Relaxed structures: amorphous Hf64Al36 oxynitride with 50% N

A learned potential made each cell by melting and quenching, and DFT then relaxed it at 0 K.

A cell of the glass, with its volume free (Al15Hf27N31O30), relaxed in r2SCAN+rVV10:
103
Lattice="10.8437 0 0 0 10.8437 0 0 0 10.8437" pbc="T T T"
O 10.287 4.404 0.223
N 2.65 4.089 0.401
Hf 4.005 5.639 0.356
O 7.522 1.563 0.52
Hf 10.839 8.187 0.525
Hf 8.653 10.649 0.707
N 2.364 1.3 0.914
Hf 5.83 8.922 1.012
Al 8.506 2.905 1.157
N 5.381 4.322 1.184
Hf 2.799 10.177 1.249
O 9.904 1.733 1.309
N 0.891 6.475 1.329
N 8.78 6.686 1.346
Hf 4.061 2.724 1.736
Hf 6.872 5.63 1.969
N 10.008 9.48 1.976
Hf 0.879 2.058 2.149
Hf 10.125 5.359 2.148
O 3.861 6.842 2.088
N 7.323 10.143 2.325
O 4.539 10.019 2.355
N 8.222 4.075 2.519
Al 2.11 7.143 2.519
O 6.601 7.633 2.599
N 1.913 9.011 2.843
Hf 8.558 8.212 2.873
N 5.493 1.964 2.98
Al 5.747 0.176 3.127
O 2.674 2.99 3.182
O 0.151 3.723 3.193
Al 0.185 9.762 3.547
N 0.64 0.767 3.649
O 9.819 6.656 3.772
O 8.382 1.615 3.927
Hf 6.799 3.227 3.987
N 2.102 6.122 4.038
Al 8.092 10.746 3.957
N 6.247 5.34 4.052
Hf 4.314 6.426 4.309
Al 2.726 9.226 4.549
N 9.202 9.415 4.541
Hf 9.834 2.789 4.621
O 6.463 10.607 4.747
Hf 2.327 4.127 4.811
N 4.163 8.261 5.088
O 1.014 8.819 5.214
Al 1.402 1.137 5.278
Hf 0.441 6.572 5.33
O 2.828 0.033 5.397
N 8.427 3.949 5.429
O 0.466 4.514 5.729
O 6.317 2.174 5.835
Hf 7.636 5.929 5.787
N 3.774 5.117 5.873
O 2.155 2.535 6.067
N 10.625 1.62 6.166
Al 6.477 0.498 6.364
Hf 8.648 8.874 6.436
N 9.461 6.933 6.455
N 6.852 7.81 6.619
Al 5.134 8.503 6.609
O 8.098 0.028 6.977
Al 1.091 8.781 7.027
Al 3.383 0.123 7.121
Hf 7.53 3.173 7.142
N 1.301 6.94 7.242
O 5.166 10.372 7.202
N 6.921 5.02 7.424
Hf 0.502 3.3 7.495
O 10.34 9.449 7.539
Hf 3.224 5.703 7.758
Hf 10.068 0.619 7.914
N 2.309 9.758 7.862
N 4.433 7.549 8.043
Al 10.309 6.67 8.094
N 9.262 2.82 8.31
O 3.692 1.27 8.426
O 10.595 4.966 8.523
N 2.114 4.071 8.605
Hf 6.165 6.549 8.644
N 6.544 1.899 8.679
O 0.889 1.628 8.774
N 4.837 5.064 9.25
O 8.538 6.309 9.16
Hf 3.019 8.563 9.3
Hf 5.366 0.412 9.494
Al 9.158 4.529 9.492
Al 8.154 1.977 9.644
O 9.169 0.516 9.678
Hf 2.545 2.343 9.743
O 0.086 7.144 9.675
O 2.697 6.615 9.9
Hf 5.886 3.516 10.059
Hf 1.114 5.294 10.248
N 7.83 3.815 10.447
O 8.971 8.817 10.532
O 6.742 10.136 10.513
Al 8.153 7.269 10.582
N 4.199 9.646 10.57
O 4.643 1.945 10.672
N 6.291 7.119 10.749
O 1.583 9.222 10.775

A cell of the glass, with its volume free (Al14Hf25N28O29), relaxed in r2SCAN+rVV10:
96
Lattice="10.6275 0 0 0 10.6275 0 0 0 10.6275" pbc="T T T"
N 2.307 5.489 0.005
O 6.365 2.707 0.062
Hf 1.101 7.409 0.168
Hf 6.935 0.847 0.305
Hf 0.702 4.267 0.482
N 6.625 6.052 0.537
Hf 4.168 6.238 0.514
O 9.489 3.494 0.741
Hf 7.601 4.175 0.718
O 3.676 0.079 0.923
O 0.309 0.607 0.972
O 2.895 7.972 0.973
Hf 2.176 1.494 1.124
O 0.01 6.062 1.444
O 8.594 10.324 1.37
N 5.492 8.745 1.676
O 0.311 8.528 2.012
N 1.079 3.151 2.143
O 6.309 0.851 2.34
O 8.292 7.712 2.378
O 4.598 5.905 2.496
O 3.513 2.374 2.595
Hf 6.465 6.861 2.554
Al 9.951 7.188 2.631
Hf 3.575 9.33 2.592
N 7.659 3.744 2.676
O 1.932 0.206 2.848
Hf 7.175 9.676 2.766
Hf 9.685 3.104 2.92
Hf 10.588 10.325 2.876
Al 4.918 1.483 3.274
Al 2.277 3.362 3.497
O 9.754 1.343 3.909
Al 3.614 6.186 3.899
O 2.33 5.034 3.976
N 3.157 7.918 4.039
N 6.347 8.555 4.216
O 8.817 9.635 4.166
N 4.209 10.595 4.171
Al 7.814 4.444 4.375
N 9.682 4.366 4.45
N 7.095 6.12 4.435
O 10.194 7.208 4.425
O 5.317 2.472 4.602
N 0.846 10.059 4.978
Hf 2.483 0.76 5.08
N 2.059 2.814 5.329
Hf 7.987 7.883 5.302
Hf 1.565 8.126 5.349
O 4.142 5.579 5.539
Al 10.14 5.736 5.503
Hf 4.892 9.064 5.613
Hf 9.621 0.234 5.78
Al 2.547 4.66 5.855
O 7.086 3.971 5.957
Hf 6.018 5.773 6.223
O 1.2 6.013 6.194
Hf 6.2 2.16 6.284
N 3.06 8.691 6.69
N 5.553 0.035 6.827
N 8.012 1.231 6.763
N 8.922 6.309 6.84
N 6.26 7.784 6.809
O 8.696 9.249 6.781
O 0.425 8.449 7.057
N 2.631 0.831 7.168
Hf 1.477 2.533 7.518
N 0.026 0.905 7.563
O 10.308 3.649 7.638
N 2.486 4.447 7.751
N 5.157 2.565 7.983
Hf 7.213 10.086 8.009
Al 1.383 5.895 8.087
Hf 1.412 9.89 8.053
Al 9.212 4.981 8.179
O 5.932 5.34 8.152
Hf 4.362 0.739 8.301
Hf 8.993 2.126 8.274
Hf 9.64 7.821 8.293
Al 3.559 8.133 8.368
O 2.077 7.352 8.814
N 7.954 3.926 9.038
Al 6.004 3.754 9.067
N 10.451 6.047 9.172
O 7.893 8.385 9.161
O 3.203 9.732 9.218
Hf 6.554 6.89 9.253
N 8.455 0.605 9.534
Al 3.034 4.105 9.48
N 4.77 7.656 9.642
N 0.128 9.072 9.696
N 5.794 10.449 9.652
N 1.925 2.653 9.935
O 4.622 4.467 10.095
Al 4.582 9.347 10.61
Al 9.748 10.36 10.573

A cell of the glass, with its volume free (Al14Hf27N30O30), relaxed in r2SCAN+rVV10:
101
Lattice="10.681 0 0 0 10.681 0 0 0 10.681" pbc="T T T"
Hf 9.679 0.673 0.204
Hf 0.444 3.309 0.226
Hf 4.255 2.215 0.311
N 4.78 6.487 0.332
Al 6.696 0.519 0.39
O 7.441 5.523 0.392
Hf 7.629 3.414 0.506
Hf 2.083 10.618 0.542
Hf 2.915 5.362 0.692
N 9.361 7.47 0.798
N 1.427 6.698 1.196
N 0.856 1.485 1.34
O 6.201 1.968 1.373
O 9.133 2.493 1.558
O 6.305 10.009 1.691
N 3.551 0.807 1.796
Hf 8.081 8.79 1.767
O 1.07 9.202 1.847
O 1.258 4.131 1.935
O 3.929 3.471 1.99
Al 5.098 7.174 2.1
O 9.253 10.547 2.107
Al 7.72 5.733 2.161
O 6.877 4.235 2.321
Al 10.264 6.947 2.363
O 4.142 8.671 2.535
Hf 2.252 2.358 2.675
O 9.398 5.401 2.663
N 6.866 7.257 2.664
Al 4.838 10.364 2.681
Hf 2.259 7.707 2.817
O 3.769 6.11 2.896
Al 10.589 9.721 3.129
Hf 5.875 2.825 3.329
Al 0.413 4.73 3.41
Hf 9.276 1.76 3.506
N 9.367 8.306 3.584
N 0.844 6.496 3.775
O 0.207 0.551 4.021
N 5.474 0.863 4.033
O 2.06 4.147 4.24
O 1.465 8.959 4.231
O 7.669 2.737 4.324
N 10.263 3.335 4.31
Al 3.618 4.958 4.328
O 2.51 1.689 4.58
N 4.747 3.55 4.839
Hf 7.514 7.499 4.782
O 8.395 0.212 4.868
N 6.077 8.861 5.016
Al 6.662 10.638 5.108
N 6.899 5.643 5.383
Hf 0.185 7.603 5.409
Hf 1.684 10.603 5.424
Hf 8.509 4.248 5.626
Hf 4.313 1.526 5.746
Hf 1.095 3.137 5.821
O 3.877 5.838 5.822
N 3.579 10.301 5.959
N 9.407 6.297 6.22
Al 9.156 10.121 6.277
Hf 5.509 4.683 6.53
N 0.207 9.542 6.489
O 1.391 6.773 6.714
Hf 4.941 9.096 6.705
N 10.072 3.717 6.927
N 6.127 0.413 6.951
N 1.541 1.461 6.987
N 8.033 8.759 6.983
N 7.287 3.465 7.241
N 1.961 4.354 7.334
Al 2.969 6.091 7.375
N 4.384 2.74 7.531
O 3.582 7.828 7.505
N 9.064 0.58 7.748
Hf 0.181 5.473 7.727
Al 8.582 7.171 7.702
Hf 0.344 0.187 8.187
Hf 6.103 2.138 8.327
O 4.855 5.705 8.3
Hf 2.514 2.673 8.438
Hf 9.109 2.723 8.422
Hf 7.374 10.044 8.431
O 5.632 8.9 8.756
O 7.457 6.387 8.853
N 10.058 7.006 8.906
N 0.128 1.938 9.41
O 2.355 6.399 9.363
Hf 4.055 7.762 9.456
O 2.916 1.076 9.774
Al 5.998 5.566 9.757
O 5.439 0.832 9.873
N 7.877 1.715 9.938
N 9.465 4.301 9.938
O 5.818 3.699 10.018
N 0.258 9.938 10.035
Al 8.857 6.152 10.109
N 2.521 3.625 10.329
Hf 0.662 7.864 10.31
O 2.71 8.863 10.352
O 7.954 9.916 10.512
